Relaxed structures from a DFT study of EtI adsorbed on Si(100)-(2×1), with one Cl on each dimer atom

They can include metastable forms and reference structures, such as a clean host or a free molecule. Learned potentials proposed many of the starting structures, and made any amorphous part.

A slab (C2Cl8H21ISi56), relaxed in r2SCAN+rVV10 with the first 32 atoms held:
88
Lattice="10.8715 0 0 0 10.8715 0 0 0 32" pbc="T T F"
H 0.805 0.805 5.004
H 6.24 0.804 5
H 1.913 1.913 5.004
H 7.35 1.914 5
H 3.523 3.523 5.004
H 8.958 3.522 5
H 4.63 4.63 5.004
H 10.068 4.632 5
H 0.804 6.24 5
H 6.241 6.241 5.004
H 7.348 7.348 5.004
H 1.914 7.35 5
H 3.522 8.958 5
H 8.959 8.959 5.004
H 4.632 10.068 5
H 10.066 10.066 5.004
Si 0 0 5.927
Si 5.436 0 5.927
Si 2.718 2.718 5.927
Si 8.154 2.718 5.927
Si 0 5.436 5.927
Si 5.436 5.436 5.927
Si 2.718 8.154 5.927
Si 8.154 8.154 5.927
Si 4.077 1.359 7.286
Si 9.513 1.359 7.286
Si 1.359 4.077 7.286
Si 6.795 4.077 7.286
Si 4.077 6.795 7.286
Si 9.513 6.795 7.286
Si 1.359 9.513 7.286
Si 6.795 9.513 7.286
Si 8.133 0.022 8.642
Si 5.458 2.696 8.642
Si 10.85 2.739 8.643
Si 8.175 5.414 8.642
Si 2.697 5.457 8.642
Si 0.023 8.132 8.642
Si 5.415 8.175 8.643
Si 2.74 10.85 8.643
Si 1.359 1.358 9.922
Si 4.077 4.077 9.922
Si 6.795 6.794 9.922
Si 9.514 9.512 9.921
Si 6.795 1.359 10.076
Si 9.513 4.076 10.076
Si 1.36 6.795 10.076
Si 4.077 9.512 10.076
Si 0 0 11.244
Si 2.719 2.717 11.242
Si 5.436 5.435 11.245
Si 8.155 8.153 11.242
Si 5.436 0 11.472
Si 8.154 2.717 11.473
Si 0 5.435 11.472
Si 2.719 8.153 11.473
Si 9.578 1.293 12.724
Si 4.011 1.423 12.723
Si 1.424 4.009 12.721
Si 6.73 4.141 12.725
Si 4.143 6.729 12.726
Si 9.448 6.859 12.723
Si 6.862 9.446 12.72
Si 1.295 9.579 12.724
Si 2.215 0.504 13.938
Si 0.503 2.213 13.936
Si 4.935 3.217 13.939
Si 3.223 4.927 13.931
Si 7.651 5.938 13.937
Si 5.943 7.651 13.934
Si 10.367 8.66 13.931
Si 8.655 10.368 13.938
Cl 2.718 0.022 15.874
Cl 0.007 2.711 15.871
Cl 5.423 2.721 15.875
Cl 2.722 5.416 15.872
Cl 8.145 5.446 15.874
Cl 5.465 8.168 15.868
Cl 10.864 8.164 15.871
Cl 8.159 10.857 15.873
H 2.797 8.248 17.279
C 2.909 7.974 18.325
H 3.552 7.1 18.404
H 1.041 6.977 18.577
C 1.589 7.807 19.035
H 0.975 8.704 18.953
I 4.092 9.582 19.174
H 1.727 7.579 20.092

A slab (C2Cl8H21ISi56), relaxed in r2SCAN+rVV10 with the first 32 atoms held:
88
Lattice="10.8715 0 0 0 10.8715 0 0 0 32" pbc="T T F"
H 0.805 0.805 5.004
H 6.24 0.804 5
H 1.913 1.913 5.004
H 7.35 1.914 5
H 3.523 3.523 5.004
H 8.958 3.522 5
H 4.63 4.63 5.004
H 10.068 4.632 5
H 0.804 6.24 5
H 6.241 6.241 5.004
H 7.348 7.348 5.004
H 1.914 7.35 5
H 3.522 8.958 5
H 8.959 8.959 5.004
H 4.632 10.068 5
H 10.066 10.066 5.004
Si 0 0 5.927
Si 5.436 0 5.927
Si 2.718 2.718 5.927
Si 8.154 2.718 5.927
Si 0 5.436 5.927
Si 5.436 5.436 5.927
Si 2.718 8.154 5.927
Si 8.154 8.154 5.927
Si 4.077 1.359 7.286
Si 9.513 1.359 7.286
Si 1.359 4.077 7.286
Si 6.795 4.077 7.286
Si 4.077 6.795 7.286
Si 9.513 6.795 7.286
Si 1.359 9.513 7.286
Si 6.795 9.513 7.286
Si 8.132 0.022 8.643
Si 5.458 2.696 8.642
Si 10.85 2.74 8.644
Si 8.176 5.414 8.642
Si 2.696 5.458 8.643
Si 0.022 8.132 8.642
Si 5.414 8.175 8.643
Si 2.74 10.85 8.642
Si 1.361 1.359 9.923
Si 4.077 4.076 9.922
Si 6.795 6.794 9.922
Si 9.514 9.513 9.922
Si 6.795 1.36 10.076
Si 9.513 4.078 10.077
Si 1.358 6.795 10.077
Si 4.076 9.513 10.077
Si 2.719 2.718 11.246
Si 5.436 5.433 11.243
Si 8.155 8.153 11.242
Si 0.003 10.87 11.244
Si 5.434 0.002 11.472
Si 8.154 2.72 11.473
Si 0.001 5.436 11.476
Si 2.716 8.154 11.474
Si 9.581 1.296 12.72
Si 4.011 1.425 12.727
Si 1.425 4.011 12.727
Si 6.728 4.141 12.727
Si 4.14 6.727 12.719
Si 9.447 6.862 12.726
Si 6.859 9.448 12.717
Si 1.294 9.578 12.731
Si 2.217 0.503 13.945
Si 0.504 2.213 13.94
Si 4.933 3.22 13.944
Si 3.223 4.932 13.939
Si 7.645 5.945 13.933
Si 5.934 7.653 13.927
Si 10.361 8.663 13.939
Si 8.653 10.375 13.929
Cl 2.722 0.004 15.876
Cl 8.14 0.012 15.857
Cl -0.001 2.712 15.873
Cl 5.431 2.719 15.877
Cl 2.726 5.438 15.873
Cl 8.129 5.466 15.88
Cl 5.434 8.161 15.859
Cl 10.837 8.175 15.886
H 7.871 8.509 17.559
H 6.447 6.753 18.648
C 7.766 8.463 18.639
H 8.157 6.386 18.902
C 7.359 7.099 19.134
H 8.67 8.838 19.111
I 6.267 9.967 19.094
H 7.202 7.092 20.212

A slab (C2Cl8H21ISi56), relaxed in r2SCAN+rVV10 with the first 32 atoms held:
88
Lattice="10.8715 0 0 0 10.8715 0 0 0 32" pbc="T T F"
H 0.805 0.805 5.004
H 6.24 0.804 5
H 1.913 1.913 5.004
H 7.35 1.914 5
H 3.523 3.523 5.004
H 8.958 3.522 5
H 4.63 4.63 5.004
H 10.068 4.632 5
H 0.804 6.24 5
H 6.241 6.241 5.004
H 7.348 7.348 5.004
H 1.914 7.35 5
H 3.522 8.958 5
H 8.959 8.959 5.004
H 4.632 10.068 5
H 10.066 10.066 5.004
Si 0 0 5.927
Si 5.436 0 5.927
Si 2.718 2.718 5.927
Si 8.154 2.718 5.927
Si 0 5.436 5.927
Si 5.436 5.436 5.927
Si 2.718 8.154 5.927
Si 8.154 8.154 5.927
Si 4.077 1.359 7.286
Si 9.513 1.359 7.286
Si 1.359 4.077 7.286
Si 6.795 4.077 7.286
Si 4.077 6.795 7.286
Si 9.513 6.795 7.286
Si 1.359 9.513 7.286
Si 6.795 9.513 7.286
Si 8.132 0.022 8.643
Si 5.458 2.696 8.642
Si 10.85 2.74 8.643
Si 8.175 5.414 8.642
Si 2.696 5.458 8.643
Si 0.022 8.133 8.642
Si 5.414 8.176 8.643
Si 2.74 10.85 8.642
Si 1.36 1.359 9.922
Si 4.078 4.077 9.922
Si 6.795 6.794 9.922
Si 9.512 9.512 9.922
Si 6.793 1.36 10.077
Si 9.512 4.078 10.076
Si 1.359 6.796 10.077
Si 4.076 9.513 10.077
Si 0 0 11.242
Si 2.72 2.717 11.244
Si 5.436 5.436 11.245
Si 8.153 8.152 11.244
Si 5.433 0.001 11.474
Si 8.152 2.72 11.473
Si 0 5.438 11.472
Si 2.718 8.154 11.475
Si 9.576 1.295 12.719
Si 4.011 1.425 12.73
Si 1.427 4.014 12.719
Si 6.729 4.143 12.727
Si 4.143 6.729 12.727
Si 9.445 6.859 12.727
Si 6.858 9.446 12.721
Si 1.293 9.58 12.726
Si 2.207 0.51 13.939
Si 0.498 2.223 13.93
Si 4.934 3.221 13.943
Si 3.221 4.932 13.939
Si 7.65 5.938 13.943
Si 5.939 7.651 13.939
Si 10.363 8.662 13.932
Si 8.653 10.37 13.931
Cl 2.685 0.019 15.884
Cl 8.162 0 15.866
Cl 5.437 2.722 15.875
Cl 10.86 2.736 15.857
Cl 2.717 5.431 15.872
Cl 8.147 5.438 15.876
Cl 5.44 8.155 15.872
Cl 10.85 8.18 15.878
H 10.631 0.299 17.456
C 10.7 0.309 18.541
H 0.748 0.803 18.844
H 0.477 9.172 18.823
H 9.59 9.353 18.837
I 9.132 1.678 19.158
C 10.526 9.814 19.153
H 10.542 9.854 20.241
